Relaxed surfaces of Te2SiO8 (P-1)

Miller indices refer to the conventional cell with roughly a = 5.0 Å, b = 5.0 Å, c = 11.8 Å, alpha = 90.9°, beta = 113.8°, gamma = 90.0°. A slab's termination, or an adsorbate's site, needn't be the most stable one. Unless it was free, the lattice is the bulk crystal's, which may come from another functional.

A (11-1) slab (48 O, 6 Si and 12 Te atoms), relaxed in r2SCAN with the first 25 atoms held:
66
Lattice="7.1412 0 0 -0.3607 10.804 0 0 0 25.0045" pbc="T T F"
O 5.471 7.215 10.567
O 2.114 3.65 10.733
O 6.975 4.945 10.701
O 6.323 10.35 11.145
O 4.028 0.516 11.165
Te 1.605 5.433 11.155
Te 5.176 5.433 11.155
O 3.377 5.921 11.609
O 1.097 7.216 11.577
O 4.881 3.651 11.743
O 2.777 9.064 12.441
O 1.77 0.644 12.501
O 6.565 1.827 12.637
Te 0 0.041 12.94
Te 3.571 0.041 12.94
O 5.612 6.048 12.921
Si 1.497 8.144 12.855
Si 5.284 2.743 13.026
O 1.169 4.839 12.959
O 0.216 9.06 13.244
O 4.004 1.823 13.439
O 5.011 10.243 13.38
O 1.9 7.236 14.137
O 5.684 3.671 14.304
O 3.404 4.966 14.271
O 3.328 4.855 7.208
O 1.299 0.28 7.644
O 2.126 10.373 7.629
Te 5.16 5.305 7.658
Te 1.515 5.499 7.668
O 4.588 7.133 7.96
O 1.166 3.672 8.193
O 6.864 6.063 8.304
O 5.418 0.532 8.794
O 6.43 8.954 8.819
O 3.042 1.865 9.067
Si 5.106 8.058 9.213
Te 3.586 0.03 9.365
Si 1.71 2.743 9.427
O 4.689 4.737 9.44
O 2.093 6.074 9.387
Te -0.224 10.73 9.379
O 3.816 9.025 9.505
O 0.439 1.774 9.786
O 1.514 10.219 10.078
Te 1.591 5.398 14.701
Te 5.177 5.523 14.693
O 2.654 10.349 14.69
O 4.663 7.38 14.848
O 0.341 0.483 14.85
O 1.265 3.534 15
O -0.167 5.96 15.153
O 6.375 8.983 16.19
O 5.197 0.779 16.293
O 2.984 1.884 16.308
Si 5.043 8.1 16.251
Te 3.506 0.037 16.422
Si 1.683 2.872 16.411
Te 7.092 0.104 16.724
O 1.914 5.512 16.671
O 4.821 5.5 16.659
O 3.82 9.06 16.809
O 0.458 2.058 17.044
O 2.314 4.228 17.194
O 5.284 6.746 17.228
O 1.584 10.387 17.287

A (001) slab (32 O, 4 Si and 8 Te atoms), relaxed in r2SCAN:
44
Lattice="7.1413 0 0 0.0003 7.1412 0 0 0 25.0638" pbc="T T F"
O 0.243 6.041 6.551
Te 5.589 6.025 7.038
O 3.225 6.392 7.099
O 5.535 0.872 7.301
Te 1.753 0.207 7.582
O 5.936 1.295 8.65
O 2.588 1.549 8.813
O 5.874 5.508 8.855
O 5.129 2.397 9.016
O 1.346 6.191 9.073
Si 3.723 1.955 9.851
Si 0.02 5.714 9.859
O 3.328 3.275 10.725
O 0.365 4.372 10.719
O 4.109 0.698 10.813
O 6.673 6.906 10.84
O 3.095 5.642 11.941
O 1.751 0.731 11.998
O 6.647 2.112 11.956
O 5.317 4.392 12.142
Te 3.523 3.881 12.545
Te 7.09 3.905 12.543
Te 3.521 0.308 12.561
Te 7.091 0.331 12.57
O 1.719 3.397 12.935
O 5.295 7.051 13.137
O 3.938 2.122 13.165
O 0.401 5.687 13.159
O 0.352 0.921 14.3
O 2.956 7.029 14.316
O 6.649 3.455 14.364
O 3.735 4.461 14.365
Si 6.977 2.132 15.25
Si 3.482 5.801 15.255
O 5.65 1.666 16.048
O 4.814 6.185 16.067
O 1.085 2.395 16.277
O 1.262 6.534 16.333
O 2.277 5.483 16.381
Te 5.189 0.42 17.443
O 0.988 6.963 17.63
O 3.538 1.163 17.683
Te 1.34 1.808 18.076
O 6.714 1.803 18.626

A (11-1) slab (48 O, 6 Si and 12 Te atoms), relaxed in r2SCAN with the first 28 atoms held:
66
Lattice="7.1412 0 0 -0.3607 10.804 0 0 0 26.7277" pbc="T T F"
O 3.377 5.921 11.145
O 1.097 7.216 11.112
O 4.881 3.651 11.279
O 1.77 0.644 12.036
O 2.777 9.064 11.976
O 6.565 1.827 12.172
Si 1.497 8.144 12.39
Te 0 0.041 12.476
Te 3.571 0.041 12.476
O 1.169 4.839 12.495
O 5.612 6.048 12.456
Si 5.284 2.743 12.561
O 0.216 9.06 12.779
O 5.011 10.243 12.915
O 4.004 1.823 12.975
O 1.9 7.236 13.672
O 5.684 3.671 13.839
O 3.404 4.966 13.806
O 0.458 0.537 14.271
Te 1.605 5.454 14.261
Te 5.176 5.454 14.261
O 2.753 10.371 14.25
O -0.193 5.942 14.715
O 4.668 7.237 14.683
O 1.31 3.672 14.849
O 6.348 9.085 15.547
O 5.34 0.665 15.607
O 2.994 1.848 15.743
O 0.697 0.355 7.012
O 5.2 6.734 8.081
O 5.404 0.675 8.258
O 6.504 9.023 8.463
Te 0.202 0.111 8.701
O 3.147 1.971 8.707
O 1.919 4.5 8.847
O 4.634 5.602 8.761
O 3.9 9.083 8.934
Te 3.763 0.151 8.991
Si 5.265 8.15 9.009
O 0.549 1.965 9.243
Si 1.902 2.868 9.343
O 1.684 10.277 9.277
O 6.96 5.051 10.135
O 5.412 7.469 10.469
O 6.487 10.465 10.564
Te 1.64 5.236 10.72
Te 5.203 5.548 10.705
O 4.212 0.519 10.753
O 2.078 3.33 10.905
Te 3.595 0.043 15.957
O 2.111 6.094 16.014
Si 5.112 8.157 15.971
Si 1.696 2.77 16.139
O 4.738 4.859 16.052
Te 0.005 0.039 16.19
O 3.815 9.078 16.413
O 0.42 1.874 16.523
O 1.568 10.338 16.69
O -0.064 4.8 17.058
O 5.604 7.273 17.239
O 2.197 3.63 17.432
Te 1.701 5.432 17.789
Te 5.43 5.471 17.782
O 6.261 10.483 17.856
O 3.616 5.657 18.304
O 6.084 5.378 19.441

A (-111) slab (48 O, 6 Si and 12 Te atoms), relaxed in r2SCAN with the first 28 atoms held:
66
Lattice="7.1413 0 0 0.0627 10.8098 0 0 0 26.7573" pbc="T T F"
O 2.394 3.809 11.057
O 0.047 4.994 11.159
O 5.819 7.38 11.152
O 1.798 0.707 12.014
O 4.08 2.001 11.995
O 0.355 9.242 11.971
Te 3.57 0.238 12.487
Te 7.141 0.238 12.487
O 4.93 5.158 12.49
O 2.274 6.129 12.485
O 6.848 2.044 13.004
O 3.124 9.285 12.979
O 5.405 10.579 12.961
O 1.384 3.906 13.823
O 7.157 6.293 13.816
O 4.809 7.477 13.917
O 3.135 0.903 14.267
Si 0.101 3 14.253
Te 1.816 5.703 14.272
Te 5.387 5.703 14.272
Si 3.532 8.406 14.29
O 0.498 10.502 14.276
O 5.965 3.928 14.626
O 3.617 5.113 14.727
O 2.248 7.499 14.72
O 3.926 9.361 15.539
O 5.369 0.827 15.582
O 0.509 2.12 15.564
O 2.654 0.038 7.308
O 5.131 0.314 8.441
O 5.912 5.897 8.883
Te 3.318 0.142 8.962
Te 7.05 0.091 8.964
O 6.617 9.123 9.383
O 3.121 1.965 9.452
O 1.742 10.281 9.704
O 3.463 6.083 10.049
O 4.956 3.737 10.265
O 1.22 7.342 10.288
Te 5.382 5.595 10.558
O 6.643 0.817 10.712
Si 3.673 2.868 10.685
Si 7.073 8.287 10.704
O 4.073 10.402 10.716
Te 1.795 5.601 10.794
O 6.815 9.04 15.911
Te 7.114 0.164 16.03
Te 3.537 0.483 16.045
O 1.185 5.327 16.024
O 5.696 6.226 16.143
O 3.262 2.403 16.213
O 1.848 10.801 16.635
O 3.326 6.552 17.404
O 4.841 4.072 17.508
Si 6.856 8.67 17.499
Si 3.506 3.164 17.627
Te 1.612 5.895 17.748
O 1.095 7.761 17.766
O 6.855 10.323 17.913
O 4.119 0.651 17.988
Te 5.177 5.936 18.013
O 5.626 7.843 18.143
O 2.264 4.111 18.174
O 7.115 5.394 18.501
O 3.517 1.792 18.624
O 4.671 5.746 19.705

A (11-4) slab (80 O, 10 Si and 20 Te atoms), relaxed in r2SCAN:
110
Lattice="7.1412 0 0 3.2104 15.2583 0 0 0 27.5671" pbc="T T F"
O 1.098 1.69 7.122
O 6.751 13.038 7.18
O 1.155 3.265 7.264
O 8.29 9.578 7.27
O 4.622 11.257 7.932
O 5.679 2.484 7.976
O 5.385 8.227 8.248
Si 5.912 12.335 8.225
Te 3.687 2.437 8.632
Te 7.398 2.344 8.726
Te 8.598 10.174 8.899
O 6.677 10.86 9.025
O 3.154 9.309 9.105
Te 4.939 9.881 9.205
O 4.084 4.089 9.512
O 9.058 11.879 9.542
O 1.927 2.277 9.646
O 5.459 13.232 9.567
O 6.869 0.762 9.682
O 6.715 6.301 9.714
Si 5.473 7.326 9.659
O 6.809 3.634 10.037
O 4.267 1.375 10.079
O 4.086 6.595 10.093
O 8.178 14.201 10.345
O 1.88 5.266 10.419
Si 5.521 0.467 10.536
O 8.197 9.277 10.509
O 5.539 8.696 10.588
O 4.455 10.98 10.695
Te 3.671 5.047 11.115
Te 7.259 5.103 11.136
Te 5.102 12.648 11.339
Te 8.68 12.679 11.335
O 3.308 13.356 11.281
O 6.923 11.962 11.448
O 5.471 4.964 11.837
O 3.229 3.437 12.042
Si 8.801 9.545 12.012
O 5.841 0.754 12.101
O 7.615 6.717 12.144
O 5.581 14.344 12.081
O 9.239 11.094 12.205
O 2.961 8.634 12.318
O 7.813 3.989 12.576
O 3.224 5.98 12.738
O 1.488 1.488 12.78
Si 1.938 3.046 12.969
O 7.57 9.234 13.018
O 4.796 11.86 13.048
O 8.289 13.497 13.031
O 5.339 7.744 13.087
O 3.742 0.594 13.74
Te 3.571 7.564 13.784
Te 7.142 7.564 13.784
O 3.4 14.535 13.827
Te 5.176 15.193 13.784
Te 8.747 15.193 13.784
O 5.994 1.632 14.536
O 2.346 3.268 14.52
O 6.713 5.895 14.549
O 1.803 7.384 14.48
Si 5.204 12.082 14.598
O 3.918 9.149 14.829
O 5.655 13.641 14.787
O 6.47 11.139 14.992
O 4.181 6.494 15.249
O 5.044 4.034 15.362
O 6.668 8.411 15.423
O 1.561 0.784 15.486
O 3.913 11.691 15.526
O 8.442 14.375 15.466
Si 5.482 5.583 15.555
O 8.812 10.164 15.73
O 7.36 3.167 16.119
Te 5.603 2.45 16.232
Te 2.04 2.481 16.229
O 3.834 1.772 16.286
Te 7.024 10.025 16.431
Te 3.471 10.081 16.452
O 2.687 4.149 16.873
O 1.603 6.433 16.979
Si 8.762 14.661 17.031
O 6.086 5.851 17.058
O 5.263 9.862 17.148
O 6.106 0.928 17.222
O 3.056 8.533 17.474
O 7.474 11.494 17.53
O 10.016 13.754 17.488
Si 1.669 7.802 17.908
O 7.568 8.827 17.853
O 5.215 12.852 17.921
O 7.415 14.367 17.885
O 1.683 1.896 18
O 5.226 3.25 18.025
O 3.058 11.04 18.055
Te 2.203 5.248 18.362
O 7.606 4.268 18.542
O 3.988 5.82 18.462
Te 5.685 4.954 18.668
Te 6.885 12.784 18.841
Te 3.455 12.691 18.935
Si 1.231 2.794 19.343
O 1.757 6.902 19.319
O 2.52 3.871 19.635
O 8.604 12.644 19.591
O 5.993 5.551 20.297
O 5.987 11.864 20.303
O 7.532 2.09 20.387
O 6.044 13.438 20.446

A (100) slab (144 O, 18 Si and 36 Te atoms), relaxed in r2SCAN with the first 78 atoms held:
198
Lattice="11.8038 0 0 0.2705 15.1468 0 0 0 28.7829" pbc="T T F"
Te 3.87 0.036 11.752
Te 9.772 0.036 11.752
Te 3.96 5.085 11.752
Te 9.862 5.085 11.752
Te 4.05 10.134 11.752
Te 9.952 10.134 11.752
O 3.08 1.627 12.408
O 3.17 6.676 12.408
O 3.26 11.725 12.408
O 11.338 0.623 12.656
O 11.428 5.672 12.656
O 11.518 10.721 12.656
O 9.896 3.489 12.816
O 9.986 8.538 12.816
O 10.076 13.587 12.816
O 8.607 1 12.936
O 8.697 6.049 12.936
O 8.788 11.098 12.936
O 2.753 4.141 12.957
O 2.843 9.19 12.957
O 2.933 14.239 12.957
O 5.233 0.066 13.078
O 5.323 5.115 13.078
O 5.413 10.164 13.078
O 7.207 3.274 13.299
O 7.297 8.323 13.299
O 7.387 13.372 13.299
O 1.013 2.412 13.91
O 1.103 7.461 13.91
O 1.193 12.51 13.91
Si 5.893 3.914 14.02
Si 5.983 8.963 14.02
Si 6.073 14.012 14.02
Si 11.709 1.244 14.107
Te 2.899 2.579 14.064
Te 8.801 2.579 14.064
Si 11.799 6.293 14.107
Te 2.989 7.628 14.064
Te 8.891 7.628 14.064
Si 11.889 11.342 14.107
Te 3.079 12.677 14.064
Te 8.981 12.677 14.064
O 4.785 2.745 14.217
O 4.875 7.794 14.217
O 4.965 12.843 14.217
O 10.395 1.884 14.829
O 10.485 6.933 14.829
O 10.575 11.982 14.829
O 0.475 0.043 15.05
O 0.565 5.092 15.05
O 0.655 10.141 15.05
O 3.045 1.016 15.171
O 8.994 4.157 15.191
O 3.135 6.065 15.171
O 9.085 9.206 15.191
O 3.226 11.114 15.171
O 9.175 14.255 15.191
O 7.706 1.669 15.312
O 7.796 6.718 15.312
O 7.886 11.767 15.312
O 6.264 4.534 15.472
O 6.354 9.583 15.472
O 6.444 14.632 15.472
O 2.718 3.531 15.719
O 2.808 8.58 15.719
O 2.899 13.629 15.719
Te 1.838 0.073 16.375
Te 7.74 0.073 16.375
Te 1.928 5.121 16.375
Te 7.83 5.121 16.375
Te 2.018 10.17 16.375
Te 7.92 10.17 16.375
O 1.048 1.663 17.03
O 1.138 6.712 17.03
O 1.228 11.761 17.03
O 9.306 0.66 17.278
O 9.396 5.709 17.278
O 9.486 10.757 17.278
Te 5.922 0.095 7.143
Te 11.727 0.455 7.351
O 11.658 2.649 7.733
O 5.463 1.785 7.813
O 5.389 6.839 7.812
O 1.676 0.681 8.044
O 4.893 14.28 7.964
O 0.193 8.415 8.059
O 0.278 13.765 8.084
O 1.161 5.722 8.342
O 11.604 5.915 8.336
O 1.114 10.927 8.257
O 11.502 11.153 8.345
O 7.681 14.968 8.271
O 6.834 4.432 8.432
O 5.68 9.358 8.549
O 7.05 9.587 8.494
O 10.351 0.762 8.614
O 5.421 4.225 8.644
O 9.52 13.236 8.643
O 9.162 3.28 8.692
O 9.335 8.215 8.723
O 3.158 12.347 9.111
O 3.218 2.444 9.21
O 3.19 7.414 9.26
Te 10.793 2.532 9.406
Te 11.096 7.699 9.441
Te 5.131 12.48 9.369
Si 8.202 13.86 9.385
Si 2.027 1.355 9.493
Si 7.855 3.711 9.542
Te 5.151 7.489 9.467
Si 8.018 8.655 9.55
Te 11.17 12.748 9.468
Te 5.095 2.523 9.593
Si 2.004 11.377 9.614
Si 2.006 6.412 9.672
O 7.109 12.774 9.715
O 6.95 2.463 10.04
O 7.018 7.489 9.995
O 0.687 1.98 10.167
O 2.515 0.116 10.426
O 2.602 5.077 10.414
O 2.638 10.12 10.44
O 5.093 0.884 10.528
O 11.021 4.141 10.481
O 0.816 7.122 10.494
O 0.901 12.216 10.464
O 5.179 5.966 10.634
O 9.923 6.628 10.588
O 11.138 9.248 10.58
O 9.995 11.719 10.639
O 11.257 14.287 10.616
O 5.273 11.067 10.688
O 9.795 1.735 10.821
O 8.265 4.58 10.848
O 8.388 9.575 10.841
O 8.533 14.649 10.772
O 4.832 13.581 10.992
O 4.795 8.505 11.1
O 4.712 3.421 11.227
O 7.905 3.461 17.353
O 0.742 4.224 17.52
O 7.919 8.604 17.548
O 7.997 13.648 17.503
O 6.561 1.023 17.648
O 6.638 6.088 17.563
O 0.811 9.234 17.565
O 6.741 11.034 17.629
O 0.899 14.267 17.568
O 3.239 0.07 17.706
O 3.327 5.156 17.66
O 3.406 10.194 17.719
O 5.206 13.084 17.701
O 5.281 3.369 17.886
O 5.307 8.364 18.085
O 10.659 2.68 18.229
Si 3.878 3.901 18.542
O 10.881 7.486 18.513
O 10.937 12.548 18.46
Si 4.107 13.966 18.523
Si 9.737 1.45 18.63
Te 0.96 7.668 18.648
Si 3.92 8.97 18.637
Te 6.827 12.663 18.607
Te 6.844 2.648 18.699
Te 0.784 2.66 18.704
Si 9.796 6.304 18.72
Si 9.792 11.45 18.722
Te 1.034 12.739 18.668
O 2.858 2.714 18.774
Te 6.881 7.551 18.771
O 2.847 7.806 18.835
O 2.9 13.019 19.041
O 8.391 1.849 19.476
O 8.536 6.995 19.496
O 8.451 12.073 19.458
O 7.316 4.417 19.564
O 1.324 11.013 19.587
O 10.601 0.523 19.718
O 0.194 0.746 19.653
O 6.429 14.252 19.737
O 10.359 5.208 19.793
O 1.165 6.084 19.752
O 10.32 10.323 19.801
O 4.998 14.386 19.888
O 4.239 4.675 19.971
O 7.082 9.122 20.052
O 5.862 11.734 20.083
O 5.99 6.681 20.214
O 4.197 9.543 20.181
O 0.667 8.609 20.306
O 5.905 2.575 20.373
O 0.688 13.366 20.514
Te 5.919 4.65 20.798
Te 11.885 10.434 20.881
Te 5.801 10.105 20.963
Te 11.698 5.608 21.129
O 11.562 12.482 21.128
O 0.487 3.967 21.469

A (-111) slab (96 O, 12 Si and 24 Te atoms), relaxed in r2SCAN with the first 52 atoms held:
132
Lattice="10.81 0 0 -0.0828 14.2823 0 0 0 24.9714" pbc="T T F"
Te 0.119 0.001 10.701
O 6.002 1.332 10.699
Te 0.098 3.571 10.701
O 5.005 5.811 10.704
Te 0.078 7.142 10.701
O 5.961 8.473 10.699
Te 0.057 10.713 10.701
O 4.963 12.952 10.704
O 9.163 0.5 11.194
O 1.903 3.875 11.218
O 10.429 5.367 11.175
O 9.122 7.641 11.194
O 1.861 11.016 11.218
O 10.387 12.508 11.175
O 3.774 2.208 12.037
O 6.153 3.591 12.03
O 3.733 9.349 12.037
O 6.112 10.732 12.03
O 7.324 5.945 12.131
O 7.282 13.087 12.131
Si 8.286 0.087 12.504
O 0.782 0.44 12.481
Te 5.573 1.787 12.486
O 10.365 3.133 12.49
Si 2.861 3.486 12.468
Te 5.553 5.357 12.486
Si 8.245 7.228 12.504
O 0.74 7.582 12.481
Te 5.532 8.928 12.486
O 10.324 10.274 12.49
Si 2.819 10.628 12.468
Te 5.511 12.498 12.486
O 3.782 4.769 12.84
O 3.74 11.91 12.84
O 7.372 1.365 12.934
O 4.952 7.124 12.941
O 7.331 8.506 12.934
O 4.911 14.265 12.941
O 1.983 3.073 13.778
O 0.676 5.347 13.797
O 9.203 6.839 13.753
O 1.942 10.214 13.778
O 0.635 12.488 13.797
O 9.161 13.981 13.753
Te 0.238 0.002 14.27
O 5.145 2.241 14.273
Te 0.218 3.572 14.27
O 6.101 4.903 14.267
Te 0.197 7.143 14.27
O 5.103 9.383 14.273
Te 0.176 10.713 14.27
O 6.059 12.044 14.267
O 10.47 1.943 6.968
O 10.516 9.033 6.99
Te 10.742 0.206 7.149
Te 10.703 10.782 7.143
O 4.896 9.942 7.218
O 5.605 11.165 7.24
O 1.825 0.109 7.55
O 8.887 11.249 7.626
O 1.254 7.212 8.118
O 9.652 4.366 8.293
O 5.938 7.136 8.29
O 5.979 13.913 8.288
O 7.549 2.367 8.487
O 3.569 5.796 8.462
O 3.512 12.721 8.465
O 4.998 3.625 8.581
O 7.198 9.39 8.589
O 0.017 6.799 8.737
Te 5.631 1.537 8.783
O 0.151 3.986 8.758
Te 5.417 5.383 8.928
Te 5.365 8.935 8.923
Si 8.078 10.719 8.939
O 0.591 11.222 8.924
O 10.111 14.004 8.945
Si 2.675 14.087 8.852
Si 2.623 6.988 9.045
O 3.541 8.348 9.004
Te 5.297 12.257 8.959
Si 8.32 3.65 9.053
O 7.306 4.986 9.115
O 3.736 1.038 9.158
O 7.107 11.903 9.452
O 4.728 10.573 9.692
O 0.604 1.786 10.201
O 0.527 8.942 10.229
O 9.083 10.365 10.157
O 1.772 13.75 10.172
O 9.022 3.252 10.455
O 1.972 6.685 10.488
O 2.066 0.233 14.732
O 9.267 4.089 14.717
O 10.611 1.789 14.822
O 1.958 7.514 14.795
O 10.492 8.92 14.778
O 9.227 11.19 14.865
O 6.272 7.301 15.271
O 3.953 5.967 15.406
O 7.403 9.494 15.896
O 3.783 12.902 15.906
O 7.541 2.636 16.033
O 1.027 3.971 16.015
Te 5.717 5.619 15.986
O 10.417 6.509 16.022
Si 2.918 7.06 16.027
O 0.915 11.007 16.013
Si 8.455 3.958 16.147
Te 5.6 8.897 16.056
Te 5.653 12.454 16.052
O 10.506 13.746 16.148
Si 2.846 14.262 16.082
Te 5.604 2.09 16.198
Si 8.379 10.753 16.195
O 7.506 5.267 16.449
O 3.768 8.421 16.4
O 6.083 14.198 16.399
O 3.691 1.321 16.474
O 7.433 12.01 16.622
O 5.062 3.942 16.654
O 5.046 10.714 16.664
O 0.596 0.177 17.036
O 2.11 6.326 17.195
O 1.751 13.712 17.242
O 9.539 4.085 17.329
Te 0.39 5.272 17.279
O 9.337 10.422 17.452
O 5.369 6.669 17.716
O 6.072 7.9 17.761
Te 0.429 10.53 17.819
O 0.822 8.803 17.932

A (011) slab (96 O, 12 Si and 24 Te atoms), relaxed in r2SCAN:
132
Lattice="10.0991 0 0 -0.2993 12.0165 0 0 0 27.8805" pbc="T T F"
Te 2.405 6.981 7.252
Te 2.033 1.395 7.355
O 3.82 8.104 7.606
O 10.004 1.544 7.687
O 3.946 1.615 7.846
O 3.11 5.32 7.809
O 8.832 5.996 7.94
O 9.029 7.427 7.926
O 1.79 11.695 8.16
O 6.342 7.301 8.372
O 6.981 0.307 8.467
O 6.559 1.693 8.464
O 5.517 9.933 8.75
O 0.391 9.696 8.776
O 1.816 2.495 8.859
O 1.468 7.132 8.857
O 9.778 3.958 9.045
O 4.818 3.866 9.1
Si 3.728 5.052 9.345
Te 5.063 8.108 9.3
Si 8.834 5.211 9.432
Si 0.929 11.111 9.431
Te 4.885 1.987 9.498
Te 0 2.122 9.511
Si 5.919 11.276 9.534
Te -0.133 8.022 9.571
O 0.182 0.231 9.921
O 4.286 6.43 9.933
O 4.94 0.146 9.993
O 3.409 8.925 10.009
O 8.37 8.945 10.043
O 7.509 4.624 10.19
O 2.499 4.577 10.308
O 9.491 6.363 10.369
O 8.467 2.041 10.478
O 3.451 1.991 10.746
O 1.826 10.842 10.757
O 6.845 10.943 10.84
O 5.893 8.332 11.045
O 5.943 2.465 11.074
O 0.862 8.316 11.139
O 0.827 2.534 11.203
Te 7.525 3.329 11.634
Te 2.473 9.286 11.632
Te 2.483 3.316 11.734
Te 7.42 9.318 11.653
O 4.054 4.199 12.325
O 9.1 4.185 12.284
O 3.998 10.289 12.252
O 8.996 10.291 12.268
O 3.076 7.68 12.433
O 8.128 7.72 12.393
O 1.546 4.589 12.839
O 6.577 4.575 12.779
O 7.621 2.029 13.025
O 2.554 2.05 13.139
O 1.483 9.663 13.234
O 0.708 0.126 13.342
O 5.825 0.093 13.316
O 6.486 9.577 13.288
O 9.937 6.292 13.702
O 4.868 6.302 13.76
Si 8.758 7.392 13.848
Te 0 4.421 13.94
Te 5.05 4.421 13.94
Si 3.677 7.387 13.916
Te -0.15 10.43 13.94
Te 4.9 10.43 13.94
Si 1.342 1.451 14.032
Si 6.423 1.455 13.965
O 5.231 2.541 14.121
O 0.162 2.55 14.179
O 9.391 8.716 14.539
O 4.274 8.75 14.564
O 8.316 11.196 14.646
O 3.314 11.282 14.592
O 7.545 6.792 14.741
O 2.478 6.814 14.855
O 8.554 4.253 15.042
O 3.522 4.267 15.102
O 7.024 1.163 15.447
O 1.971 1.123 15.488
O 6.045 4.644 15.556
O 0.999 4.657 15.597
O 0.804 10.568 15.612
O 5.801 10.57 15.629
Te 7.616 5.527 16.147
Te 2.574 5.513 16.246
Te 2.379 11.541 16.227
Te 7.327 11.573 16.248
O 9.237 0.527 16.742
O 9.272 6.309 16.678
O 4.206 0.511 16.835
O 4.157 6.378 16.807
O 2.955 9.916 17.041
O 6.648 6.852 17.134
O 7.974 10.017 17.124
O 1.632 6.802 17.403
O 0.608 2.479 17.512
O 7.6 4.265 17.573
O 2.59 4.219 17.691
O 1.429 11.914 17.837
O 5.813 2.413 17.948
O 5.159 8.696 17.888
O 6.391 11.934 17.872
O -0.181 8.612 17.959
Te 0.133 0.821 18.309
Si 3.881 9.583 18.346
Si 1.266 3.631 18.449
Te 0 6.721 18.37
Te 5.214 6.855 18.383
Si 8.871 9.749 18.45
Si 6.371 3.791 18.536
Te 5.036 0.735 18.581
O 0.321 4.885 18.835
O 5.281 4.976 18.781
O 8.631 1.711 19.023
O 8.284 6.347 19.022
O 4.282 10.926 19.131
O 9.408 11.163 19.105
O 3.54 7.15 19.416
O 3.118 8.536 19.414
O 3.757 1.541 19.508
O 8.01 9.164 19.72
O 1.267 2.847 19.94
O 1.07 1.415 19.954
O 6.153 7.227 20.035
O 6.99 3.523 20.072
O 0.095 7.299 20.194
O 6.279 0.738 20.274
Te 8.066 7.448 20.525
Te 7.694 1.861 20.629

A (100) slab (96 O, 12 Si and 24 Te atoms), relaxed in r2SCAN:
132
Lattice="10.0995 0 0 -0.2108 11.802 0 0 0 28.1274" pbc="T T F"
Te 9.358 11.701 7.309
Te 0.378 5.589 7.387
O 2.488 5.556 7.709
O 7.219 11.624 7.707
O 8.563 5.34 7.885
O 1.146 11.74 7.953
O 9.433 1.634 8.07
O 4.21 0.979 8.194
O 0.267 7.283 8.226
O 3.787 11.356 8.329
O 5.964 5.325 8.465
O 5.432 6.67 8.557
O 9.114 10.32 8.578
O 6.636 9.092 8.664
O 1.822 9.232 8.684
O 0.643 4.44 8.854
O 2.922 3.147 8.957
O 7.661 3.162 9.248
Si 1.186 7.922 9.43
Te 7.34 10.741 9.382
Te 2.151 10.984 9.414
Si 3.75 1.879 9.529
Si 8.752 1.982 9.525
Te 2.435 4.917 9.517
Te 7.622 5.06 9.541
Si 6.243 7.767 9.523
O 2.19 6.778 9.987
O 7.552 6.925 9.968
O 8.111 0.628 10.151
O 2.782 0.831 10.308
O 4.999 2.434 10.417
O 5.725 10.974 10.422
O 9.973 2.462 10.485
O 4.051 5.047 10.516
O 3.221 9.896 10.616
O 0.624 11.022 10.584
O 9.102 5.108 10.733
O 0.279 8.31 10.715
O 5.32 8.211 10.78
O 8.136 9.782 10.819
O 6.57 4.684 11.14
O 1.617 4.474 11.207
Te 4.986 3.837 11.74
Te 4.793 9.808 11.691
Te 9.823 9.796 11.748
Te -0.062 3.825 11.81
O 3.418 2.998 12.418
O 8.441 3.023 12.436
O 4.226 11.378 12.605
O 9.272 11.347 12.686
O 1.34 9.789 12.792
O 6.37 9.822 12.81
O 5.933 2.649 12.937
O 3.839 8.614 12.869
O 8.936 8.585 12.936
O 0.859 2.62 12.992
O 4.893 5.211 13.058
O 9.97 5.18 13.137
O 1.638 7.134 13.341
O 6.705 7.148 13.295
O 2.589 0.971 13.918
O 7.66 0.969 13.943
Si 6.084 5.81 13.992
Te 2.42 2.852 14.064
Te 7.469 2.852 14.064
Si 1.042 5.803 14.066
Te 2.314 8.753 14.064
Te 7.364 8.753 14.064
Si 3.586 11.704 14.062
Si 8.643 11.697 14.136
O 2.25 4.734 14.209
O 7.278 4.736 14.185
O 2.991 10.372 14.787
O 8.023 10.359 14.832
O 4.969 0.524 14.991
O 10.046 0.494 15.069
O 3.98 3.085 15.135
O 9.006 3.056 15.19
O 5.792 8.922 15.191
O 3.288 7.718 15.336
O 8.358 7.685 15.318
O 0.789 8.893 15.259
O 5.456 6.16 15.442
O 0.403 6.129 15.522
O 1.421 2.707 15.71
O 6.498 2.682 15.691
Te 4.901 1.88 16.318
Te 9.952 1.868 16.388
Te 4.905 7.711 16.38
Te 9.935 7.699 16.436
O 3.222 1.231 16.92
O 8.369 1.021 16.987
O 6.591 7.724 17.308
O 9.408 9.296 17.347
O 5.837 0.596 17.394
O 4.35 9.197 17.413
O 4.004 6.485 17.544
O 1.407 7.611 17.511
O 0.788 0.658 17.611
O 4.965 3.243 17.642
O 9.939 3.271 17.71
O 9.003 6.532 17.705
O 2.057 4.874 17.819
O 6.828 5.077 17.976
O 2.438 10.729 18.14
O 7.176 10.582 18.16
Te 7.316 0.645 18.586
Te 2.404 0.788 18.611
Si 6.186 3.723 18.603
Si 1.089 3.826 18.599
Si 8.484 9.739 18.604
Te 2.477 6.523 18.714
Te 7.387 6.765 18.746
Si 3.442 9.585 18.697
O 7.277 2.543 18.88
O 1.917 2.558 19.171
O 4.196 1.265 19.273
O 2.806 8.275 19.443
O 5.614 7.187 19.55
O 8.091 8.415 19.463
O 9.295 10.837 19.57
O 8.975 0.38 19.662
O 0.841 6.151 19.798
O 0.629 4.726 19.933
O 4.362 10.223 19.902
O 5.506 4.071 20.057
O 6.376 0.365 20.243
O 3.483 5.767 20.175
O 2.351 0.149 20.419
O 7.509 5.883 20.421
Te 4.461 0.116 20.74
Te 5.37 5.805 20.819
